Relaxed surfaces of Co9Ga8Sb2 (P4/mmm)

Miller indices refer to the conventional cell with roughly a = 2.9 Å, c = 28.5 Å. A slab's termination, or an adsorbate's site, needn't be the most stable one. Unless it was free, the lattice is the bulk crystal's, which may come from another functional.

A (001) slab (Co9Ga8Sb2, net moment 1 μB), relaxed in r2SCAN:
19
Lattice="2.9224 0 0 0 2.9224 0 0 0 39.896" pbc="T T F"
Sb 1.461 1.461 7.146
Co 0 0 8.838
Ga 1.461 1.461 10.254
Co 0 0 11.647
Ga 1.461 1.461 13.025
Co 0 0 14.41
Ga 1.461 1.461 15.794
Co 0 0 17.181
Ga 1.461 1.461 18.564
Co 0 0 19.948
Ga 1.461 1.461 21.332
Co 0 0 22.715
Ga 1.461 1.461 24.102
Co 0 0 25.485
Ga 1.461 1.461 26.871
Co 0 0 28.249
Ga 1.461 1.461 29.642
Co 0 0 31.058
Sb 1.461 1.461 32.75

A (001) slab (Co9Ga8Sb2, net moment 1 μB), relaxed in RPBE:
19
Lattice="2.9224 0 0 0 2.9224 0 0 0 40.5017" pbc="T T F"
Sb 1.461 1.461 6.932
Co 0 0 8.68
Ga 1.461 1.461 10.149
Co 0 0 11.603
Ga 1.461 1.461 13.04
Co 0 0 14.484
Ga 1.461 1.461 15.925
Co 0 0 17.369
Ga 1.461 1.461 18.809
Co 0 0 20.251
Ga 1.461 1.461 21.692
Co 0 0 23.133
Ga 1.461 1.461 24.577
Co 0 0 26.017
Ga 1.461 1.461 27.462
Co 0 0 28.898
Ga 1.461 1.461 30.353
Co 0 0 31.822
Sb 1.461 1.461 33.57

A (001) slab with Cl added as an adsorbate (ClCo45Ga40Sb10, net moment 5 μB), relaxed in RPBE with the first 50 atoms held:
96
Lattice="2.9224 5.8448 0 -5.8448 2.9224 0 0 0 40.5017" pbc="T T F"
Sb -1.461 1.461 5.682
Sb -4.384 4.384 5.682
Sb -1.461 4.384 5.682
Sb 1.461 4.384 5.682
Sb -1.461 7.306 5.682
Co 0 0 7.43
Co -2.922 2.922 7.43
Co 0 2.922 7.43
Co -2.922 5.845 7.43
Co 0 5.845 7.43
Ga -1.461 1.461 8.899
Ga -4.384 4.384 8.899
Ga -1.461 4.384 8.899
Ga 1.461 4.384 8.899
Ga -1.461 7.306 8.899
Co 0 0 10.353
Co -2.922 2.922 10.353
Co 0 2.922 10.353
Co -2.922 5.845 10.353
Co 0 5.845 10.353
Ga -1.461 1.461 11.79
Ga -4.384 4.384 11.79
Ga -1.461 4.384 11.79
Ga 1.461 4.384 11.79
Ga -1.461 7.306 11.79
Co 0 0 13.234
Co -2.922 2.922 13.234
Co 0 2.922 13.234
Co -2.922 5.845 13.234
Co 0 5.845 13.234
Ga -1.461 1.461 14.675
Ga -4.384 4.384 14.675
Ga -1.461 4.384 14.675
Ga 1.461 4.384 14.675
Ga -1.461 7.306 14.675
Co 0 0 16.119
Co -2.922 2.922 16.119
Co 0 2.922 16.119
Co -2.922 5.845 16.119
Co 0 5.845 16.119
Ga -1.461 1.461 17.559
Ga -4.384 4.384 17.559
Ga -1.461 4.384 17.559
Ga 1.461 4.384 17.559
Ga -1.461 7.306 17.559
Co 0 0 19.001
Co -2.922 2.922 19.001
Co 0 2.922 19.001
Co -2.922 5.845 19.001
Co 0 5.845 19.001
Ga -1.461 1.461 20.444
Ga -4.384 4.384 20.444
Ga -1.461 4.384 20.444
Ga 1.461 4.384 20.444
Ga -1.461 7.306 20.444
Co 0 0 21.885
Co -2.922 2.923 21.885
Co 0 2.923 21.885
Co -2.922 5.845 21.885
Co 0 5.845 21.885
Ga -1.461 1.461 23.33
Ga -4.384 4.384 23.33
Ga -1.461 4.384 23.331
Ga 1.461 4.384 23.33
Ga -1.461 7.306 23.33
Co 0 0 24.772
Co -2.923 2.923 24.772
Co 0 2.921 24.772
Co -2.922 5.846 24.772
Co 0.001 5.844 24.772
Ga -1.462 1.461 26.219
Ga -4.383 4.384 26.219
Ga -1.461 4.384 26.219
Ga 1.461 4.383 26.219
Ga -1.461 7.306 26.219
Co 0 0 27.658
Co -2.928 2.923 27.651
Co 0 2.917 27.651
Co 0.005 5.845 27.651
Co -2.922 5.85 27.651
Ga -1.459 1.46 29.127
Ga -4.385 4.381 29.127
Ga -1.461 4.384 29.114
Ga 1.463 4.386 29.127
Ga -1.464 7.308 29.127
Co 0 0 30.625
Co -2.933 2.919 30.558
Co 0.003 2.912 30.558
Co 0.011 5.848 30.558
Co -2.925 5.855 30.558
Sb -1.461 4.384 32.287
Sb -1.466 1.463 32.381
Sb -4.382 4.389 32.381
Sb 1.46 4.379 32.381
Sb -1.456 7.304 32.381
Cl 0 0 34.833
